Relaxed crystal structures

Rb2MnF5 (I4mm), relaxed in r2SCAN+U:
{"group": "I4mm", "cell": {"a": 6.195, "c": 8.011}, "sites": [["Rb", "4b", 0, 0.5, 0.25], ["Mn", "2a", 0, 0, 0.014], ["F", "2a", 0, 0, 0.2552], ["F", "8c", 0.2091, 0.2091, -0.0138]]}

SrMnF6 (R-3m), relaxed in r2SCAN+U:
{"group": "R-3m", "cell": {"a": 7.117, "c": 6.775}, "sites": [["Mn", "3a", 0, 0, 0], ["Sr", "3b", 0, 0, 0.5], ["F", "18h", 0.1168, 0.8832, 0.1614]]}

SrMnF6 (Fm-3m), relaxed in r2SCAN+U:
{"group": "Fm-3m", "cell": {"a": 8.423}, "sites": [["Mn", "4a", 0, 0, 0], ["Sr", "4b", 0.5, 0.5, 0.5], ["F", "24e", 0.2145, 0, 0]]}

Rb2MnF4 (I-42m), relaxed in r2SCAN+U:
{"group": "I-42m", "cell": {"a": 6.671, "c": 8.497}, "sites": [["Rb", "4d", 0, 0.5, 0.25], ["Mn", "2a", 0, 0, 0], ["F", "8i", 0.186, 0.186, 0.1089]]}
